Relaxed point defects in Mg2CdSe3 (Cc)

Each is one defect in a periodic cell, named by the atoms that it adds and removes. Nearby atoms may have rearranged, and its site needn't be the most stable one. Unless it was free, the lattice is the bulk crystal's, which may come from another functional.

One Se vacancy (Cd10Mg20Se29), relaxed in r2SCAN:
59
Lattice="-9.8091 0 6.94 -8.5771 6.3709 -6.9372 -17.1541 0 -13.8745" pbc="T T T"
Mg -26.921 5.301 -17.321
Se -24.462 5.304 -16.616
Se -20.848 3.245 -16.442
Cd -24.466 5.294 -13.963
Mg -17.21 0.99 -13.898
Mg -20.794 3.182 -13.869
Cd -32.181 5.831 -13.498
Se -25.775 3.144 -13.02
Se -18.336 3.091 -12.998
Se -29.483 5.349 -12.991
Se -21.981 5.297 -12.983
Cd -14.621 0.941 -11.123
Cd -22.06 1.012 -10.363
Mg -18.3 3.136 -10.404
Mg -25.725 3.189 -10.441
Mg -29.436 5.344 -10.423
Mg -22.041 5.321 -10.407
Mg -14.711 5.259 -10.401
Se -15.833 3.062 -9.689
Se -12.299 1.055 -9.585
Se -19.595 5.223 -9.592
Se -26.982 5.267 -9.618
Se -12.259 5.252 -9.577
Se -19.536 1.05 -9.519
Se -23.314 3.234 -9.501
Mg -15.874 3.141 -7.076
Mg -12.307 1.068 -6.994
Mg -23.152 3.362 -6.974
Cd -26.963 5.31 -6.973
Mg -19.614 1.005 -6.94
Cd -19.552 5.3 -6.931
Cd -12.266 5.278 -6.921
Se -17.159 1.101 -6.159
Se -9.853 1.11 -6.145
Se -24.453 5.335 -6.05
Se -17.038 5.257 -6.073
Se -20.826 3.11 -6.029
Se -13.523 3.13 -5.992
Se -9.732 5.275 -6.039
Cd -17.128 1.088 -3.504
Cd -9.813 1.084 -3.479
Mg -6.126 3.152 -3.487
Mg -17.1 5.286 -3.475
Mg -20.834 3.131 -3.435
Mg -13.522 3.254 -3.378
Se -7.297 1.024 -2.591
Se -14.635 1.066 -2.565
Se -18.401 3.241 -2.589
Se -11.067 3.256 -2.572
Se -14.772 5.322 -2.39
Mg -14.702 1.14 0.014
Mg -7.365 1.057 -0.012
Mg -18.331 3.17 -0.005
Mg -11.08 3.257 0.014
Se -12.254 1.108 0.839
Se -4.925 1.112 0.85
Se -15.929 3.229 0.883
Cd -12.236 1.084 3.501
Se -9.69 1.051 4.373
